Relaxed structures: amorphous SiO2/HfO2 with an oxide layer of 75% Tc and 25% Ti

Each slab has the added oxide between SiO2 below and HfO2 above. Learned potentials melted, quenched and relaxed it. DFT then relaxed only its middle, for up to 12 steps.

A slab (Hf24O121Si24Tc6Ti2), relaxed in r2SCAN:
177
Lattice="10.5 0 0 0 10.5 0 0 0 32" pbc="T T F"
O 3.533 9.895 5.415
O 1.272 0.677 5.504
O 3.287 2.171 5.471
O 3.229 7.18 5.764
O 9.991 2.781 5.858
Si 2.821 0.724 6.018
O 2.45 4.68 5.982
O 9.232 0.253 6.207
O 5.011 3.895 6.159
Si 0.002 1.269 6.265
O 7.404 2.807 6.314
Si 3.462 3.5 6.378
Si 3.416 8.642 6.446
Si 2.376 6.126 6.676
Si 8.826 3.444 6.786
O 0.836 6.633 6.838
O 8.62 5.064 6.885
Si 6.089 3.212 7.162
O 1.993 8.897 7.241
O 7.237 9.408 7.333
O 4.726 8.61 7.379
Si 8.752 9.887 7.507
O 3.221 0.674 7.624
O 6.768 6.92 7.578
O 9.786 8.64 7.679
O 0.48 1.343 7.824
Si 0.744 7.982 7.768
O 5.498 1.942 7.984
O 3.233 3.182 7.977
Si 7.53 5.58 8
Si 6.188 8.374 7.996
O 6.457 4.384 8.213
O 3.021 6.167 8.191
O 9.069 2.975 8.328
Si 3.953 1.817 8.526
O 8.807 0.345 8.826
Si 9.789 1.639 8.885
O 1.078 7.565 9.302
O 8.334 5.769 9.396
Si 2.448 6.74 9.589
O 6.034 8.335 9.627
O 3.872 1.587 10.093
O 3.521 7.728 10.258
O 10.302 1.96 10.382
O 2.135 5.439 10.47
O 7.944 3.462 10.813
Si 8.356 5.063 10.832
Si 4.905 8.354 10.809
O 4.752 9.896 11.194
Si 4.601 0.963 11.404
O 6.035 1.667 11.595
O 9.773 5.317 11.587
O 7.183 5.683 11.774
Si 2.459 4.859 11.915
Si 10.104 1.934 11.998
Si 7.355 2.491 11.994
O 2.281 3.268 11.954
O 5.19 7.582 12.209
O 8.577 1.437 12.303
O 3.978 5.22 12.331
O 0.899 1.076 12.502
O 3.616 1.169 12.671
Si 2.226 1.947 12.909
O 10.228 3.271 12.959
O 1.375 5.548 12.976
O 7.002 3.469 13.249
Si 10.159 4.909 13.182
Si 4.68 6.41 13.203
Si 7.208 5.097 13.296
O 8.694 5.378 13.873
O 5.951 5.805 14.027
O 3.492 6.803 14.248
O 2.065 2.353 14.46
O 0.303 4.926 14.861
Ti 1.993 6.026 14.964
O 5.684 8.395 15.505
O 4.685 3.117 15.822
Hf 0.946 3.236 15.765
O 8.091 10.196 15.795
O 9.976 1.857 15.908
O 2.535 4.729 15.981
O 1.63 7.448 16.228
O 0.291 9.818 16.619
Tc 8.597 1.01 16.711
O 7.326 2.111 16.818
O 2.965 9.916 16.774
Tc 1.632 8.972 17.147
Tc 5.705 8.134 17.159
Tc 3.922 3.095 17.301
O 9.725 6.848 17.282
O 2.195 2.62 17.35
O 10.112 4.091 17.41
O 6.895 7.009 17.564
O 4.2 7.528 17.65
O 6.023 9.702 18.033
O 4.66 1.764 18.205
O 4.26 4.487 18.173
O 8.969 0.512 18.298
Tc 10.004 5.559 18.307
O 1.492 8.815 18.884
O 1.014 5.777 19.031
Ti 5.106 0.249 19.329
O 8.689 5.483 19.499
O 3.814 9.645 19.579
O 7.394 1.998 19.741
O 6.324 10.394 20.749
O 4.305 1.269 20.857
O 9.423 3.392 20.866
Hf 2.454 9.043 20.945
O 1.352 7.335 21.044
O 6.627 7.61 21.012
O 1.617 0.59 21.07
O 1.478 3.959 21.087
O 3.819 7.373 21.076
Tc 8.046 2.351 21.231
O 4.008 4.087 21.156
O 9.129 7.667 21.161
O 8.943 0.617 21.281
O 7.073 4.074 21.312
Hf 7.834 6.013 21.324
Hf 2.684 2.33 21.477
Hf 2.609 5.714 21.458
Hf 7.83 9.248 21.52
Hf 5.23 0.461 22.509
O 6.623 2.087 22.474
Hf 5.198 7.568 22.522
Hf 0.127 0.511 22.594
Hf 0.096 3.954 22.633
Hf 5.383 4.046 22.575
Hf 0.056 7.506 22.59
O 1.149 9.237 22.664
O 3.871 9.396 22.738
O 6.353 5.866 22.782
O 1.184 5.716 22.927
O 9.144 5.666 22.879
O 1.24 2.25 22.966
O 6.458 9.273 22.984
O 4.005 2.268 23.084
O 9.181 2.356 23.075
O 3.889 5.769 23.07
O 9.184 9.319 23.089
O 5.061 0.532 24.692
O 10.313 0.522 24.707
O 5.062 4.029 24.693
O 10.315 4.024 24.709
O 5.063 7.531 24.689
O 10.314 7.526 24.71
O 2.534 0.526 24.888
O 7.787 0.536 24.899
O 2.537 4.029 24.891
O 7.788 4.032 24.898
O 2.534 7.529 24.886
O 7.79 7.534 24.898
Hf 3.654 2.279 25.174
Hf 8.905 2.282 25.193
Hf 3.653 5.781 25.173
Hf 8.905 5.782 25.194
Hf 3.653 9.279 25.171
Hf 8.905 9.285 25.192
Hf 1.072 0.525 26.286
Hf 6.313 0.534 26.281
Hf 1.074 4.026 26.288
Hf 6.315 4.033 26.281
Hf 1.073 7.527 26.288
Hf 6.315 7.534 26.278
O 5.023 2.286 26.649
O 5.022 5.786 26.648
O 5.022 9.284 26.645
O 2.224 2.276 26.706
O 7.465 2.285 26.716
O 10.282 2.276 26.662
O 2.22 5.78 26.706
O 7.462 5.784 26.71
O 10.277 5.775 26.666
O 2.221 9.274 26.706
O 7.462 9.285 26.712
O 10.277 9.283 26.665

A slab (Hf24O121Si24Tc6Ti2), relaxed in r2SCAN:
177
Lattice="10.5 0 0 0 10.5 0 0 0 31" pbc="T T F"
O 6.418 1.572 5.014
O 6.151 4.342 5.04
O 4.098 6.416 5.015
O 1.29 6.825 5.059
O 8.534 3.008 5.187
O 9.166 7.465 5.159
O 7.341 9.453 5.321
O 0.769 2.7 5.586
Si 6.956 3.012 5.583
O 10.021 4.987 5.649
Si 5.498 5.743 5.647
O 6.619 6.899 5.591
O 4.811 10.078 5.579
Si 6.309 0.128 5.773
Si 10.364 6.546 5.789
Si 2.75 7.057 5.754
Si 7.791 7.989 5.874
O 2.642 0.963 6.044
Si 9.867 3.431 5.994
O 2.774 8.665 5.985
Si 3.431 10.082 6.408
Si 2.055 2.389 6.542
O 3.116 3.634 6.562
O 2.64 6.227 7.148
O 6.863 2.955 7.216
O 5.06 5.32 7.154
O 6.517 0.387 7.358
O 10.346 6.828 7.4
Si 3.524 4.917 7.507
O 8.091 8.083 7.481
O 9.66 3.035 7.569
O 3.594 10.123 8.014
O 1.585 2.335 8.1
Si 6.589 1.735 8.244
Si 9.029 7.041 8.321
O 8.13 5.674 8.494
Si 0.188 2.761 8.799
O 5.204 2.085 9.004
O 3.345 4.67 9.081
O 7.664 1.385 9.406
Si 3.352 9.865 9.569
O 0.164 4.129 9.694
O 10.387 1.545 9.82
O 5.848 4.705 9.84
O 9.506 7.51 9.797
Si 7.267 5.444 9.855
O 4.222 8.544 9.977
O 1.804 9.537 9.955
O 6.837 6.956 10.267
Si 4.314 4.768 10.371
O 3.719 0.66 10.503
Si 4.766 1.901 10.563
O 8.237 4.544 10.823
O 7.094 9.589 10.758
Si 7.402 0.68 10.857
O 4.153 3.312 11.133
Si 9.848 4.358 11.093
O 3.949 6.144 11.21
O 6.069 1.434 11.436
Si 10.232 1.437 11.435
Si 9.707 7.316 11.409
Si 4.089 7.789 11.421
Si 6.933 8.107 11.392
Si 1.474 9.4 11.546
O 8.745 0.849 11.736
O 10.249 5.803 11.735
O 0.295 8.376 11.895
O 0.888 0.396 12.002
O 10.21 3.009 11.97
O 2.838 8.617 12.144
O 8.305 7.685 12.177
O 5.513 8.033 12.207
O 9.45 0.86 14.552
O 9.885 5.038 14.966
O 10.071 7.778 14.961
O 1.492 0.129 15.345
Tc 10.475 0.679 15.851
Tc 10.085 6.399 15.921
O 0.162 2.165 16.624
O 4.088 5.845 16.741
O 1.055 6.324 16.728
O 3.632 9.165 16.841
O 7.312 1.227 16.861
O 9.831 9.981 17.114
O 5.61 3.66 17.211
O 8.746 6.482 17.15
O 2.83 2.486 17.876
Tc 4.993 5.05 17.892
O 6.609 9.419 18.164
Tc 7.142 0.506 18.366
O 6.323 6.089 18.432
Tc 3.173 9.228 18.432
O 1.434 8.96 18.522
O 0.736 3.896 18.77
Ti 8.167 6.325 18.925
Ti 10.151 9.617 18.924
O 0.789 1.01 18.968
Tc 1.638 2.51 19.042
O 3.628 0.268 19.068
O 8.747 0.562 19.272
O 5.994 1.355 19.27
O 3.976 4.622 19.256
O 8.752 4.775 19.348
O 3.961 7.95 19.281
O 9.24 8.082 19.265
O 2.43 2.553 20.727
O 7.728 6.583 20.895
O 10.426 9.767 20.872
O 10.346 2.677 21.064
O 5.132 6.248 21.145
O 2.648 9.636 21.149
O 5.144 9.646 21.144
O 4.896 2.735 21.241
O 7.825 2.673 21.188
O 2.615 6.234 21.234
O 10.235 6.203 21.222
Hf 4.04 0.842 21.346
Hf 9.207 4.376 21.338
O 7.934 9.723 21.299
Hf 4.004 4.597 21.429
Hf 9.182 8.015 21.447
Hf 9.083 1.004 21.458
Hf 3.957 7.93 21.521
Hf 1.254 2.682 22.629
Hf 1.213 6.213 22.637
Hf 6.576 6.261 22.618
Hf 1.317 9.727 22.621
Hf 6.45 2.729 22.651
Hf 6.517 9.685 22.688
O 0.136 0.924 22.847
O 0.177 8.058 22.839
O 5.412 0.933 22.863
O 0.181 4.395 22.863
O 5.434 4.526 22.907
O 2.719 1.028 22.973
O 2.7 4.298 22.997
O 7.96 4.58 22.978
O 5.404 7.946 22.981
O 7.919 1 23.132
O 7.959 7.904 23.118
O 2.678 7.987 23.132
O 1.549 2.716 24.755
O 6.799 2.716 24.757
O 1.549 6.218 24.755
O 6.799 6.217 24.757
O 1.55 9.716 24.754
O 6.8 9.714 24.756
O 4.078 2.715 24.953
O 9.327 2.713 24.957
O 4.078 6.214 24.951
O 9.327 6.213 24.955
O 4.077 9.715 24.951
O 9.328 9.713 24.954
Hf 2.967 0.966 25.239
Hf 8.216 0.961 25.242
Hf 2.966 4.466 25.238
Hf 8.215 4.462 25.243
Hf 2.965 7.965 25.237
Hf 8.215 7.962 25.242
Hf 0.302 2.712 26.342
Hf 5.552 2.714 26.342
Hf 0.303 6.212 26.342
Hf 5.552 6.214 26.342
Hf 0.304 9.711 26.341
Hf 5.551 9.714 26.341
O 1.6 0.964 26.711
O 6.848 0.963 26.714
O 1.598 4.464 26.71
O 6.848 4.466 26.716
O 1.599 7.965 26.713
O 6.848 7.965 26.716
O 4.407 0.965 26.764
O 9.658 0.961 26.767
O 4.407 4.466 26.765
O 9.657 4.463 26.77
O 4.407 7.965 26.764
O 9.659 7.962 26.767

A slab (Hf24O121Si24Tc6Ti2), relaxed in r2SCAN:
177
Lattice="10.5 0 0 0 10.5 0 0 0 32" pbc="T T F"
O 5.259 4.156 5.537
O 2.559 4.74 5.467
O 4.433 6.752 5.481
O 10.474 4.151 5.804
Si 4.066 5.213 5.915
O 2.59 8.597 5.914
O 5.955 1.586 6.021
O 5.133 9.379 5.977
O 7.864 3.404 6.215
O 10.284 9.016 6.192
Si 4.122 8.143 6.32
Si 6.244 3.152 6.401
Si 1.242 4.993 6.419
O 0.971 6.608 6.45
O 7.634 10.082 6.478
Si 6.064 0.06 6.635
Si 1.165 8.214 6.621
Si 9.262 3.897 6.879
Si 8.955 9.348 7.117
O 3.843 5.244 7.514
O 9.126 5.378 7.521
O 8.441 7.936 7.691
O 5.896 3.523 7.947
O 4.256 7.725 7.918
O 1.379 4.453 7.97
O 5.434 0.229 8.135
O 9.848 2.943 8.093
O 1.408 8.662 8.154
O 6.817 6.023 8.295
O 9.446 10.3 8.331
Si 8.358 6.497 8.371
Si 3.867 6.323 8.708
Si 6.134 4.733 9.008
Si 0.545 3.571 9.068
O 7.442 1.165 9.421
O 2.473 6.653 9.476
Si 5.891 0.782 9.555
Si 1.84 8.16 9.611
Si 8.81 0.336 9.701
O 4.852 5.477 9.717
O 1.604 2.615 9.891
O 8.933 6.572 9.879
O 7.173 4.073 10.043
O 5.965 8.803 10.058
O 5.076 1.951 10.3
O 10.307 4.408 10.258
O 2.963 8.991 10.435
O 9.845 1.304 10.464
O 0.467 8.327 10.465
O 5.608 9.967 10.58
O 8.395 9.705 10.779
Si 9.57 5.625 11.037
Si 1.937 2.161 11.439
Si 7.392 3.932 11.638
O 2.268 0.591 11.695
Si 4.863 2.483 11.848
Si 2.775 9.569 11.947
Si 9.652 1.794 12.01
O 3.298 2.918 11.954
O 8.326 5.202 12.018
O 0.157 6.354 12.005
Si 0.287 7.972 12.049
O 8.315 2.687 12.075
O 5.881 3.715 12.21
O 0.596 2.461 12.359
Si 8.427 9.699 12.408
O 1.612 8.667 12.709
O 5.303 1.276 12.81
O 9.408 8.455 12.766
O 4.134 9.456 12.821
O 9.262 0.512 12.923
O 6.92 9.652 12.993
Si 5.443 10.271 13.387
O 3.249 6.779 14.24
O 2.983 4.101 14.855
O 5.345 10.32 14.96
O 7.046 2.131 15.311
O 3.412 1.469 15.508
O 2.567 9.258 15.494
Tc 3.313 7.709 15.623
Tc 3.23 3.072 16.133
O 4.934 8.115 16.082
O 9.283 2.922 16.442
Tc 7.904 2.029 16.735
O 6.992 6.437 16.717
Hf 4.467 10.388 16.703
O 8.615 0.375 17.03
O 4.657 3.536 16.969
O 2.523 6.865 16.958
O 1.841 3.201 17.213
O 5.971 0.754 17.52
O 8.926 8.098 17.776
O 7.144 2.966 18.037
O 3.55 1.245 18.097
Tc 7.485 7.172 18.123
O 3.606 9.12 18.157
O 0.803 8.432 18.439
O 0.474 0.818 18.608
O 6.345 8.319 18.619
Hf 9.503 10.042 18.618
Tc 2.408 7.892 18.813
Hf 5.295 2.237 18.867
Hf 1.987 2.031 19.018
O 10.478 4.965 19.054
O 7.659 5.885 19.311
O 3.104 6.372 19.375
O 3.707 3.382 19.508
O 8.23 0.424 19.776
O 5.224 0.774 20.502
O 6.093 3.157 20.541
O 2.378 0.843 20.636
O 1.486 3.298 20.65
O 2.405 8.682 20.576
Tc 10.471 4.687 20.677
O 8.475 8.476 20.655
O 8.885 3.442 20.782
Hf 3.377 4.853 20.937
O 5.295 5.63 20.93
O 5.232 8.814 20.974
Hf 6.984 9.913 20.998
Hf 7.249 4.835 21.137
O 1.424 5.799 21.344
Ti 3.728 10.151 21.274
O 9.23 5.863 21.526
O 0.058 0.977 22.209
Hf 5.458 2.18 22.229
O 7.191 0.993 22.291
Hf 1.752 2.027 22.291
Hf 8.98 2.132 22.313
Hf 5.297 7.275 22.289
Hf 1.877 7.569 22.292
Ti 8.725 7.609 22.259
O 3.653 3.508 22.504
O 3.519 6.337 22.489
O 7.114 6.393 22.469
O 3.758 0.922 22.63
O 0.002 8.299 22.647
O 0.122 3.5 22.768
O 7.066 3.57 22.79
O 7.166 8.834 22.759
O 3.48 8.875 22.769
O 1.839 2.384 24.386
O 5.338 2.384 24.386
O 8.841 2.384 24.387
O 1.838 7.635 24.385
O 5.339 7.635 24.385
O 8.84 7.635 24.384
O 1.839 4.909 24.578
O 5.339 4.91 24.581
O 8.837 4.91 24.578
O 1.838 10.161 24.577
O 5.339 10.161 24.58
O 8.838 10.161 24.578
Hf 0.087 3.795 24.868
Hf 3.588 3.795 24.869
Hf 7.088 3.795 24.87
Hf 0.088 9.045 24.867
Hf 3.588 9.046 24.867
Hf 7.088 9.046 24.868
Hf 1.839 1.131 25.969
Hf 5.339 1.131 25.97
Hf 8.84 1.131 25.97
Hf 1.839 6.381 25.968
Hf 5.339 6.382 25.968
Hf 8.838 6.382 25.968
O 0.089 2.426 26.344
O 3.588 2.425 26.345
O 7.088 2.424 26.343
O 0.087 7.676 26.341
O 3.588 7.675 26.341
O 7.09 7.675 26.341
O 0.088 5.234 26.391
O 3.589 5.234 26.394
O 7.088 5.233 26.396
O 0.089 10.483 26.393
O 3.588 10.483 26.393
O 7.089 10.483 26.395

A slab (Hf24O121Si24Tc6Ti2), relaxed in r2SCAN:
177
Lattice="10.5 0 0 0 10.5 0 0 0 31" pbc="T T F"
O 8.712 0.802 5.014
O 0.924 1.578 5.128
O 3.571 0.845 5.181
O 3.072 6.178 5.17
O 9.361 3.34 5.256
O 2.744 3.464 5.269
O 6.132 10.405 5.412
O 8.337 8.736 5.455
Si 9.87 1.815 5.593
O 0.664 5.128 5.577
O 4.128 8.732 5.639
Si 2.43 1.911 5.698
O 8.807 6.131 5.665
Si 2.249 4.91 5.818
Si 7.721 10.218 5.757
Si 4.583 10.281 5.939
Si 9.651 4.77 5.999
Si 3.612 7.319 6.226
Si 8.448 7.494 6.495
O 4.711 6.505 7.104
O 9.931 1.533 7.197
O 7.008 7.413 7.189
O 2.352 7.602 7.235
O 2.51 1.845 7.325
O 2.392 4.998 7.443
O 7.852 10.403 7.37
O 4.439 0.126 7.542
O 9.295 4.494 7.572
O 9.434 7.773 7.773
O 7.606 2.42 7.866
O 6.715 4.896 7.954
Si 6.062 6.389 7.964
Si 8.604 1.15 8.051
Si 3.667 1.329 8.343
Si 7.96 3.932 8.324
Si 2.115 6.365 8.274
O 4.771 2.489 8.719
O 0.667 6.371 8.935
Si 9.881 7.273 9.242
O 3.186 6.572 9.442
O 9.076 0.786 9.537
O 5.912 6.912 9.476
O 3.056 0.59 9.635
O 8.3 3.756 9.893
O 8.752 6.426 10.041
Si 4.459 3.267 10.195
O 2.921 3.783 10.337
O 10.297 8.418 10.337
O 0.381 4.059 10.441
O 5.381 4.56 10.424
Si 5.602 6.111 10.841
O 0.867 0.392 10.92
Si 2.935 7.117 10.946
O 2.511 8.687 10.858
Si 2.389 10.32 10.885
Si 9.786 0.775 10.981
Si 9.431 3.683 11.044
Si 1.732 4.409 11.261
O 4.742 2.256 11.43
O 1.864 6.03 11.539
Si 8.422 6.207 11.642
O 4.382 6.831 11.62
O 9.504 2.199 11.677
O 6.841 6.21 11.848
Si 9.898 8.692 11.903
O 9.108 10.108 11.897
O 9.032 4.798 12.146
O 3.19 0.266 12.217
O 9.085 7.432 12.453
Si 4.267 1.38 12.703
O 1.628 3.682 12.691
O 0.638 8.911 12.989
O 5.645 0.589 13.158
O 2.997 7.521 13.734
O 7.223 8.88 13.877
O 1.079 1.085 13.996
O 3.687 2.152 13.975
Ti 2.229 3.269 14.354
Tc 0.788 9.994 14.491
Tc 6.198 10.018 14.531
O 5.41 6.502 14.562
O 3.122 4.902 14.703
Tc 3.767 6.539 14.863
O 4.823 9.242 15.219
O 9.829 9.97 15.292
O 2.016 9.501 15.547
O 1.028 3.256 15.597
O 7.019 0.397 15.679
O 7.064 3.602 15.929
O 8.105 7.596 16.309
O 3.426 7.19 16.429
O 9.195 4.996 17.042
O 4.063 0.64 17.084
O 3.938 3.376 17.091
Hf 3.876 9.091 17.345
Tc 7.818 3.976 17.385
Hf 0.308 3.424 17.535
O 8.887 2.533 17.587
O 10.399 8.345 17.645
Tc 8.74 8.076 17.789
O 5.54 8.436 17.918
Tc 4.481 2.089 18.023
O 6.606 5.194 17.972
O 6.168 2.144 18.077
O 1.271 1.871 18.158
O 1.351 4.907 18.247
O 7.949 9.529 18.359
O 2.5 8.879 18.641
O 8.376 6.976 19.121
O 3.625 1.994 19.541
O 7.828 3.832 19.477
O 5.143 10.29 19.743
O 10.344 3.45 19.799
O 5.169 3.951 19.756
Hf 6.388 8.795 19.752
Ti 6.517 5.111 19.941
O 10.41 10.481 19.925
Hf 1.153 1.741 20.132
O 5.715 6.915 20.06
O 0.385 7.049 20.137
Hf 1.216 5.111 20.196
Hf 1.308 8.93 20.252
O 3.021 5.646 20.759
O 2.25 0.268 20.907
O 2.111 3.333 21.027
O 8.057 8.808 21.039
O 7.978 1.68 21.291
Hf 8.93 3.441 21.291
O 7.928 5.397 21.344
Hf 4.064 3.537 21.366
Hf 9.253 7.019 21.395
O 2.91 8.457 21.364
Hf 4.117 10.415 21.433
Hf 9.11 0.08 21.471
Hf 4.261 6.971 21.494
O 4.889 1.753 21.925
O 10.444 1.774 21.898
O 10.418 5.219 21.876
O 5.392 8.789 21.879
O 5.261 5.162 21.973
O 10.466 8.775 21.967
O 4.026 3.485 23.557
O 9.28 3.503 23.556
O 4.031 6.974 23.562
O 9.283 7.003 23.555
O 4.025 10.497 23.566
O 9.277 10.492 23.564
O 6.555 3.494 23.744
O 6.556 6.99 23.746
O 1.303 3.496 23.758
O 1.31 6.997 23.755
O 1.304 10.493 23.771
O 6.55 10.495 23.76
Hf 0.191 1.746 24.049
Hf 5.434 1.746 24.046
Hf 0.19 5.249 24.042
Hf 5.435 5.24 24.04
Hf 5.442 8.74 24.044
Hf 0.19 8.744 24.053
Hf 2.774 3.492 25.145
Hf 8.019 3.498 25.137
Hf 2.774 6.988 25.147
Hf 8.024 6.994 25.137
Hf 8.022 10.496 25.145
Hf 2.775 10.492 25.154
O 4.065 1.745 25.523
O 9.31 1.752 25.511
O 4.064 5.232 25.517
O 9.311 5.253 25.507
O 4.066 8.736 25.511
O 9.314 8.745 25.52
O 1.624 1.747 25.579
O 6.872 1.751 25.57
O 1.621 5.246 25.575
O 6.869 5.245 25.566
O 1.626 8.738 25.584
O 6.875 8.742 25.568

A slab (Hf24O121Si24Tc6Ti2), relaxed in r2SCAN:
177
Lattice="10.5 0 0 0 10.5 0 0 0 32" pbc="T T F"
O 4.519 5.859 5.442
O 4.384 8.617 5.544
O 6.736 7.377 5.581
O 4.951 3.143 5.777
O 8.844 5.83 5.92
O 5.227 0.574 5.979
Si 5.155 7.275 5.965
O 8.979 3.137 6.118
O 2.621 10.382 6.231
O 0.638 4.596 6.376
Si 4.517 4.554 6.433
Si 8.043 7.101 6.516
Si 4.161 9.939 6.45
O 8.569 0.456 6.625
Si 9.541 4.578 6.635
O 9.036 8.365 6.578
O 1.422 2.11 6.686
Si 5.426 1.963 6.794
Si 8.461 1.982 7.14
O 3.075 4.313 7.127
Si 1.624 3.633 7.24
Si 1.598 0.597 7.267
O 6.899 2.22 7.359
Si 9.264 9.726 7.415
O 5.689 4.797 7.54
O 0.322 10.137 7.459
O 5.017 7.252 7.592
O 7.51 6.721 8.014
O 4.508 1.939 8.148
O 4.37 9.854 8.09
O 9.303 4.631 8.269
Si 6.006 6.187 8.312
O 9.339 2.092 8.522
O 2.257 0.732 8.745
O 1.1 3.578 8.793
Si 3.866 0.668 8.931
O 8.564 9.489 8.882
Si 10.008 3.449 9.154
O 5.67 5.965 9.858
Si 9.275 9.431 10.345
O 4.214 0.807 10.505
O 10.432 8.276 10.483
O 9.965 0.363 10.654
O 9.777 3.553 10.717
Si 5.755 6.61 11.312
O 4.981 8.037 11.364
O 2.404 8.405 11.405
O 1.871 0.897 11.617
O 8.286 9.134 11.607
O 7.3 6.796 11.694
Si 0.856 8.263 11.834
Si 3.446 0.921 11.938
Si 0.345 0.582 12.001
O 1.532 3.73 12.142
Si 10.43 3.446 12.184
Si 3.747 8.529 12.292
O 5.153 5.649 12.464
O 0.733 6.86 12.626
Si 7.894 7.947 12.642
O 10.223 1.907 12.726
O 0.405 9.595 12.715
O 6.594 0.99 12.781
O 3.65 2.279 12.828
O 3.908 10.076 12.759
O 9.725 4.632 13.039
Si 2.567 3.391 13.359
Si 10.162 6.113 13.602
O 8.94 7.196 13.61
O 3.652 7.504 13.563
O 6.792 8.671 13.629
Si 4.246 6.004 13.748
O 3.215 4.798 13.85
Tc 6.827 10.482 14.104
O 1.697 2.98 14.652
O 8.332 0.308 14.77
O 0.267 5.786 15.055
O 5.625 0.262 15.24
O 5.076 6.033 15.176
Ti 0.769 4.13 15.776
O 6.903 2.542 16.29
O 9.781 3.063 16.304
O 0.44 8.677 16.291
O 3.345 10.381 16.734
Tc 5.122 6.559 16.936
O 8.481 7.704 17.028
O 5.451 8.201 17.041
O 1.639 4.383 17.206
O 0.697 0.848 17.393
O 4.555 3.146 17.38
Tc 10.071 7.957 17.534
Tc 9.913 1.887 17.664
Tc 5.996 2.358 17.687
O 6.333 5.724 17.71
O 3.634 6.277 17.726
O 8.501 0.984 17.839
O 0.317 6.461 18.03
O 5.604 0.605 18.135
Tc 3.863 10.342 18.319
O 3.404 8.782 18.899
O 10.122 8.976 18.942
O 6.798 3.152 18.971
O 2.937 0.952 19.134
O 10.204 2.8 19.079
Hf 1.912 5.4 19.089
O 2.988 3.878 19.557
O 0.714 4.91 20.535
O 2.14 6.91 20.493
O 4.997 9.827 20.724
O 4.956 2.061 20.888
O 8.436 4.546 20.901
O 5.045 7.308 20.934
O 8.396 7.367 20.915
O 1.455 9.583 20.948
O 8.335 9.853 20.862
O 8.444 2.065 20.987
O 5.05 4.485 20.964
O 1.497 2.261 21.143
Hf 10.035 8.768 21.127
Ti 3.473 3.252 21.202
Hf 3.298 8.563 21.173
Hf 10.128 3.301 21.297
Hf 6.757 3.391 21.281
Hf 6.695 8.608 21.309
Hf 1.429 5.926 22.328
Hf 1.494 0.691 22.408
Hf 4.941 0.699 22.408
Hf 8.404 0.709 22.446
O 3.08 4.729 22.394
Hf 4.95 5.908 22.392
Hf 8.486 5.937 22.375
O 10.355 7.36 22.639
O 3.256 10.039 22.617
O 10.158 10.102 22.611
O 6.746 4.836 22.727
O 6.649 10.033 22.729
O 10.23 4.771 22.771
O 3.174 7.302 22.831
O 10.163 2.044 22.921
O 3.304 2.058 22.866
O 6.679 2.087 22.878
O 6.714 7.329 22.881
O 1.473 0.925 24.542
O 4.965 0.922 24.543
O 8.46 0.922 24.544
O 1.469 6.181 24.517
O 4.962 6.176 24.521
O 8.461 6.177 24.518
O 4.965 3.449 24.737
O 8.465 3.448 24.733
O 1.469 3.451 24.727
O 1.471 8.708 24.715
O 4.974 8.706 24.718
O 8.469 8.706 24.716
Hf 3.216 2.333 25.029
Hf 6.714 2.335 25.03
Hf 10.218 2.337 25.025
Hf 3.221 7.588 24.997
Hf 6.72 7.588 25
Hf 10.22 7.591 24.995
Hf 1.468 4.929 26.106
Hf 4.965 4.929 26.113
Hf 8.466 4.929 26.108
Hf 1.472 10.167 26.119
Hf 4.972 10.167 26.122
Hf 8.47 10.166 26.121
O 3.218 0.961 26.504
O 6.714 0.963 26.505
O 10.219 0.962 26.494
O 3.213 3.779 26.549
O 6.717 3.781 26.548
O 10.219 3.781 26.542
O 3.214 6.221 26.474
O 6.714 6.221 26.476
O 10.216 6.221 26.467
O 3.223 9.017 26.534
O 6.723 9.018 26.539
O 10.221 9.019 26.534
